Relaxed surfaces of Mn3LiGe2Te6 (R-3m)

Miller indices refer to the conventional cell with roughly a = 4.1 Å, c = 60.2 Å. A slab's termination, or an adsorbate's site, needn't be the most stable one. Unless it was free, the lattice is the bulk crystal's, which may come from another functional.

A (0001) slab (2 Ge, 1 Li, 3 Mn and 6 Te atoms, net moment 3.9 μB), relaxed in r2SCAN with the first 6 atoms held:
12
Lattice="4.12 0 0 -2.06 3.568 0 0 0 32.8746" pbc="T T F"
Te 0 0 12.384
Ge 2.06 1.189 13.985
Te 0 2.379 15.904
Mn 0 0 17.493
Te 2.06 1.189 19.168
Mn 0 0 20.819
Ge 0 0 7.012
Te 2.06 1.189 8.486
Li 0 2.379 10.975
Te 0 2.379 22.45
Mn 0 0 24.191
Te 2.06 1.189 25.628

A (0 1 -1 11) slab (16 Ge, 8 Li, 24 Mn and 48 Te atoms, net moment 33.1 μB), relaxed in r2SCAN with the first 46 atoms held:
96
Lattice="4.12 0 0 0 48.6602 0 0 0 26.3132" pbc="T T F"
Te 0 19.74 11.266
Te 2.06 44.07 11.266
Mn 2.06 17.688 11.368
Mn 0 42.018 11.368
Ge 2.06 13.452 11.487
Te 0 15.709 11.516
Ge 0 37.782 11.487
Te 2.06 40.039 11.516
Te 0 11.462 11.629
Te 2.06 35.792 11.629
Te 0 7.112 11.676
Li 2.06 9.287 11.652
Te 2.06 31.442 11.676
Li 0 33.617 11.652
Te 0 2.865 11.789
Ge 2.06 5.122 11.818
Te 2.06 27.195 11.789
Ge 0 29.452 11.818
Mn 2.06 0.886 11.937
Mn 0 25.216 11.937
Te 2.06 23.164 12.039
Te 0 47.494 12.039
Mn 2.06 20.493 13.157
Mn 0 44.823 13.157
Te 2.06 17.822 14.274
Te 0 42.152 14.274
Mn 0 15.77 14.376
Mn 2.06 40.1 14.376
Ge 0 11.533 14.496
Te 2.06 13.79 14.525
Ge 2.06 35.863 14.496
Te 0 38.121 14.525
Te 2.06 9.543 14.637
Te 0 33.873 14.637
Te 2.06 5.194 14.684
Li 0 7.369 14.661
Te 0 29.524 14.684
Li 2.06 31.699 14.661
Te 2.06 0.947 14.797
Ge 0 3.204 14.826
Te 0 25.277 14.797
Ge 2.06 27.534 14.826
Mn 2.06 23.298 14.945
Mn 0 47.628 14.945
Te 0 21.246 15.047
Te 2.06 45.576 15.047
Te 0 45.831 8.02
Te 2.06 21.584 8.103
Te 2.06 17.879 8.392
Te 0 42.03 8.404
Te 2.06 0.834 8.473
Mn 0 19.741 8.5
Mn 2.06 43.906 8.488
Te 2.06 4.905 8.602
Te 2.06 13.494 8.643
Te 0 33.299 8.621
Te 0 37.748 8.636
Te 2.06 9.168 8.704
Te 0 28.835 8.693
Li 0 11.179 8.825
Ge 0 15.417 8.75
Li 2.06 35.398 8.843
Ge 2.06 39.684 8.76
Mn 0 3.18 8.936
Ge 0 7.289 8.909
Ge 2.06 31.44 8.923
Te 0 25.157 8.984
Mn 2.06 27.017 9.066
Mn 2.06 46.561 9.805
Mn 0 22.478 10.025
Mn 0 0.691 10.122
Mn 2.06 15.965 16.191
Mn 2.06 42.837 16.288
Mn 0 18.755 16.509
Mn 0 38.298 17.247
Te 2.06 40.158 17.329
Ge 2.06 9.367 17.404
Mn 2.06 13.476 17.378
Ge 0 33.876 17.39
Li 2.06 5.477 17.488
Li 0 29.918 17.47
Ge 2.06 1.239 17.563
Te 0 7.488 17.609
Ge 0 25.632 17.553
Te 2.06 36.481 17.62
Te 0 3.162 17.67
Te 0 11.75 17.712
Te 2.06 27.568 17.677
Te 2.06 32.017 17.692
Te 0 15.821 17.84
Mn 0 21.41 17.825
Mn 2.06 45.575 17.813
Te 2.06 23.286 17.909
Te 0 47.437 17.921
Te 0 43.732 18.21
Te 2.06 19.485 18.293

A (0 1 -1 14) slab (8 Ge, 4 Li, 12 Mn and 24 Te atoms, net moment 16.6 μB), relaxed in r2SCAN with the first 17 atoms held:
48
Lattice="4.12 0 0 0 26.4206 0 0 0 25.0754" pbc="T T F"
Te 0 14.81 10.445
Ge 2.06 16.803 10.531
Te 0 19.043 10.816
Mn 2.06 21.026 10.894
Te 0 23.076 11.027
Te 2.06 26.39 12.185
Mn 0 2.019 12.317
Te 2.06 4.002 12.395
Ge 0 6.242 12.681
Te 2.06 8.235 12.767
Li 0 10.398 12.991
Mn 2.06 23.608 12.991
Te 2.06 12.561 13.215
Ge 0 14.555 13.301
Te 2.06 16.794 13.587
Mn 0 18.777 13.665
Te 2.06 20.827 13.797
Te 2.06 12.747 7.026
Ge 0 10.919 7.268
Li 0 14.99 7.654
Te 2.06 17.152 7.683
Te 2.06 21.422 7.942
Ge 0 19.095 8.034
Te 2.06 25.363 8.097
Mn 0 23.288 8.274
Te 0 2.654 8.839
Te 0 6.389 9.476
Mn 2.06 4.543 9.642
Mn 2.06 1.21 9.73
Li 2.06 12.764 9.88
Ge 2.06 8.535 10.036
Te 0 10.609 10.035
Mn 0 25.596 10.119
Te 0 24.166 14.863
Te 0 1.694 15.164
Ge 2.06 4.032 15.212
Te 0 6.007 15.527
Mn 2.06 26.202 15.586
Li 2.06 8.222 15.701
Mn 0 21.276 15.817
Ge 2.06 12.247 15.929
Te 0 10.356 15.987
Mn 2.06 16.643 16.309
Te 0 14.798 16.482
Te 0 18.477 16.589
Mn 0 23.689 17.656
Te 2.06 21.818 17.834
Te 2.06 25.409 18.211

A (01-18) slab (8 Ge, 4 Li, 12 Mn and 24 Te atoms, net moment 16.5 μB), relaxed in r2SCAN with the first 18 atoms held:
48
Lattice="4.12 0 0 0 22.6125 0 0 0 27.5379" pbc="T T F"
Ge 0 9.407 11.433
Te 2.06 7.453 11.838
Li 0 5.301 12.151
Mn 0 16.607 12.151
Te 2.06 3.149 12.463
Ge 0 1.195 12.868
Te 2.06 21.567 13.14
Te 0 14.108 13.614
Mn 0 19.625 13.55
Te 2.06 17.605 13.924
Mn 2.06 12.088 13.988
Te 0 10.146 14.398
Ge 2.06 7.905 14.67
Te 0 5.952 15.075
Li 2.06 3.8 15.387
Mn 2.06 15.106 15.387
Te 0 1.647 15.7
Ge 2.06 22.306 16.105
Te 0 17.074 7.037
Te 0 13.411 7.623
Mn 2.06 15.261 7.643
Ge 2.06 10.885 8.378
Te 0 9.013 8.553
Mn 2.06 17.905 8.947
Li 2.06 6.68 9.145
Te 0 4.653 9.203
Ge 2.06 2.83 9.735
Te 0 0.394 9.783
Mn 2.06 21.272 10.403
Mn 0 13.579 10.464
Te 2.06 15.604 10.461
Te 0 19.181 10.511
Te 2.06 11.692 11.021
Te 0 20.021 16.517
Te 2.06 12.531 17.027
Mn 0 10.44 17.135
Te 0 16.109 17.077
Mn 2.06 18.133 17.074
Ge 0 6.271 17.803
Te 2.06 8.706 17.755
Te 2.06 4.447 18.335
Li 0 2.42 18.393
Mn 0 13.808 18.591
Te 2.06 0.087 18.985
Ge 0 20.828 19.16
Mn 0 16.452 19.895
Te 2.06 18.302 19.915
Te 2.06 14.639 20.501
